Relaxed surfaces of BaNd2PdO5 (P4/mbm)

Miller indices refer to the conventional cell with roughly a = 6.7 Å, c = 5.9 Å. A slab's termination, or an adsorbate's site, needn't be the most stable one. Unless it was free, the lattice is the bulk crystal's, which may come from another functional.

A (101) slab (6 Ba, 12 Nd, 30 O and 6 Pd atoms), relaxed in r2SCAN+rVV10:
54
Lattice="6.7354 0 0 0 8.9533 0 0 0 28.4206" pbc="T T F"
O 2.001 2.499 8.045
Nd 1.44 0.292 8.069
O 0.675 7.022 8.164
Pd 3.138 3.97 8.593
Ba 6.569 3.856 8.83
O 3.335 8.409 8.858
O 6.073 1.014 8.998
O 4.319 5.499 9.191
Nd 5.508 7.57 9.379
Nd 2.148 6.641 9.98
O 2.469 4.054 10.401
O 1.08 8.638 10.505
O 0.032 5.757 10.828
Pd 0.073 1.344 10.853
Ba 3.47 1.347 10.912
O 5.772 3.024 11.292
O 4.44 7.485 11.43
Nd 4.533 4.999 11.656
Nd 1.175 4.174 12.368
O 0.924 1.64 12.645
O 2.424 6.098 12.57
Ba 0.058 7.776 13.049
O 3.376 3.297 13.092
Pd 3.412 7.758 13.103
O 4.343 0.501 13.573
O 5.823 4.967 13.58
Nd 5.586 2.429 13.861
Nd 2.218 1.629 14.56
O 0.975 3.557 14.847
O 2.455 8.044 14.841
O 0.009 0.762 15.329
Pd 0.044 5.254 15.317
Ba 3.426 5.235 15.371
O 4.292 2.418 15.776
O 5.792 6.914 15.85
Nd 4.543 8.838 16.053
Nd 1.165 8.013 16.765
O 1.073 5.526 16.99
O 2.404 1.034 17.128
Ba 0.102 2.711 17.508
Pd 3.441 2.714 17.568
O 3.4 7.254 17.593
O 4.447 4.373 17.916
O 5.837 0.004 18.02
Nd 5.516 6.371 18.44
Nd 2.14 5.442 19.041
O 0.951 7.512 19.229
O 2.705 3.045 19.423
Ba 3.201 0.203 19.59
O 6.703 4.603 19.563
Pd 6.506 0.089 19.828
O 4.043 5.99 20.257
O 5.369 1.56 20.376
Nd 4.808 3.766 20.352

A (201) slab (8 Ba, 16 Nd, 40 O and 8 Pd atoms), relaxed in r2SCAN+rVV10 with the first 26 atoms held:
72
Lattice="6.7354 0 0 0 13.5848 0 0 0 27.1389" pbc="T T F"
Nd 1.159 6.589 11.377
Nd 2.209 13.381 11.377
O 4.319 0.977 12.29
O 5.784 7.769 12.29
O 3.368 6.014 12.383
O 0 12.807 12.383
O 0.951 4.26 12.477
O 2.416 11.052 12.477
Nd 5.577 5.44 13.39
Nd 4.526 12.232 13.39
O 4.319 3.533 13.749
O 5.784 10.326 13.749
Ba 0 1.783 13.846
Pd 3.368 1.783 13.846
Pd 0 8.576 13.846
Ba 3.368 8.576 13.846
O 2.416 0.033 13.942
O 0.951 6.826 13.942
Nd 2.209 4.919 14.302
Nd 1.159 11.711 14.302
O 4.319 6.099 15.214
O 5.784 12.892 15.214
O 0 4.345 15.308
O 3.368 11.137 15.308
O 2.416 2.59 15.402
O 0.951 9.382 15.402
O 1.578 3.67 7.684
O 1.79 10.462 7.684
Pd 2.73 5.275 7.929
Pd 0.638 12.067 7.929
O 6.22 0.101 7.952
O 3.883 6.893 7.952
Ba 6.177 5.062 8.146
Ba 3.926 11.854 8.146
Nd 1.232 1.615 8.507
Nd 2.136 8.407 8.507
O 5.814 2.65 9.343
O 4.289 9.442 9.343
O 3.194 0.639 9.366
O 0.174 7.431 9.366
O 2.666 5.667 9.812
O 0.701 12.459 9.812
Nd 5.541 0.414 10.364
Nd 4.562 7.207 10.364
O 5.75 5.191 10.833
O 4.353 11.983 10.833
O 0.989 1.71 10.926
Pd 0.017 3.455 10.9
O 2.379 8.502 10.926
Pd 3.351 10.247 10.9
Ba 3.459 3.493 11
Ba 6.645 10.285 11
Nd 4.577 3.891 16.36
Nd 5.526 10.683 16.36
O 5.591 1.82 16.618
O 4.512 8.613 16.618
Ba 3.151 0.15 16.688
Ba 0.217 6.942 16.688
Pd 6.625 0.152 16.82
O 2.405 5.232 16.825
Pd 3.478 6.944 16.82
O 0.963 12.024 16.825
Nd 1.271 3.249 17.274
Nd 2.096 10.041 17.274
O 3.409 2.551 18.121
O 6.694 9.343 18.121
O 6.044 4.087 18.321
O 4.059 10.88 18.321
O 0.667 1.177 18.382
O 2.701 7.969 18.382
Nd 5.381 2.135 18.996
Nd 4.722 8.927 18.996

A (110) slab (6 Ba, 12 Nd, 30 O and 6 Pd atoms), relaxed in r2SCAN+rVV10:
54
Lattice="5.8987 0 0 0 9.5254 0 0 0 30.088" pbc="T T F"
O 2.949 0.289 7.894
Ba 0 8.963 7.992
Nd 2.949 2.265 8.72
O 1.51 7.208 9.067
O 4.389 7.208 9.067
Pd 0 2.441 10.106
O 1.548 3.716 10.117
O 4.35 3.716 10.117
O 1.482 1.093 10.218
O 4.417 1.093 10.218
Nd 2.949 8.753 10.212
Nd 2.949 5.586 10.313
Pd 0 7.108 10.364
O 1.479 7.097 11.709
O 4.42 7.097 11.709
Nd 2.949 2.403 11.922
Ba 0 0.001 12.642
O 2.949 0.028 12.639
O 2.949 4.744 12.635
Ba 0 4.788 12.674
Nd 2.949 7.174 13.424
O 1.468 2.397 13.693
O 4.431 2.397 13.693
Nd 2.949 0.762 15.044
Pd 0 2.395 15.044
Nd 2.949 4.035 15.044
O 1.464 5.801 15.044
O 4.435 5.801 15.044
Pd 0 7.163 15.044
O 1.459 8.526 15.044
O 4.44 8.526 15.044
O 1.468 2.397 16.395
O 4.431 2.397 16.395
Nd 2.949 7.174 16.665
Ba 0 0.001 17.446
O 2.949 0.028 17.449
Ba 0 4.788 17.414
O 2.949 4.744 17.453
Nd 2.949 2.403 18.166
O 1.479 7.097 18.379
O 4.42 7.097 18.379
Pd 0 7.108 19.724
Nd 2.949 5.586 19.775
O 1.482 1.093 19.87
O 4.417 1.093 19.87
Nd 2.949 8.753 19.876
Pd 0 2.441 19.982
O 1.548 3.716 19.971
O 4.35 3.716 19.971
O 1.51 7.208 21.021
O 4.389 7.208 21.021
Nd 2.949 2.265 21.368
Ba 0 8.963 22.096
O 2.949 0.289 22.194

A (111) slab (6 Ba, 12 Nd, 30 O and 6 Pd atoms), relaxed in r2SCAN+rVV10 with the first 20 atoms held:
54
Lattice="8.9533 0 0 3.8863 8.0659 0 0 0 26.9168" pbc="T T F"
O 6.752 5.465 11.606
O 5.321 7.744 11.606
Nd 7.882 7.764 11.952
O 5.915 0.904 12.408
O 3.124 1.962 12.53
Pd 7.6 1.962 12.53
Pd 5.067 5.995 12.53
O 9.544 5.995 12.53
O 9.286 3.021 12.652
Nd 2.252 4.227 13.108
O 4.813 4.247 13.455
O 3.381 6.525 13.455
O 7.855 7.746 14.264
Ba 1.181 0.742 14.383
Nd 4.786 2.129 14.383
Ba 7.6 4.775 14.383
Nd 10.415 7.42 14.383
O 7.346 1.803 14.502
O 2.866 3.024 15.311
O 10.388 5.302 15.311
O 6.199 1.045 7.438
Nd 7.97 2.189 8.232
Pd 5.031 0.347 8.744
O 9.868 3.384 8.772
O 0.502 0.402 8.945
O 7 4.298 8.948
Pd 2.568 4.423 8.958
O 4.202 5.452 9.325
Nd 6.045 6.614 9.283
O 3.455 0.825 9.841
O 8.667 6.787 9.84
Ba 5.146 3.213 10.544
Ba 11.544 7.275 10.538
Nd 1.502 1.782 10.564
O 7.873 2.124 10.573
Nd 8.676 4.609 10.562
O 2.265 4.237 10.845
Nd 3.985 5.286 15.595
O 5.838 6.592 16.05
O 5.623 3.599 16.221
Pd 7.573 7.553 16.245
Pd 10.149 3.545 16.275
O 5.412 0.535 16.436
O 11.991 7.576 16.51
Nd 7.453 1.869 16.812
O 8.451 4.2 17.124
O 0.981 1.744 17.199
Ba 9.99 6.338 17.806
Ba 3.924 2.2 17.928
Nd 4.909 7.642 17.887
Nd 6.437 4.725 18.056
O 4.168 5.419 18.137
O 7.238 7.21 18.291
O 6.32 2.582 18.731
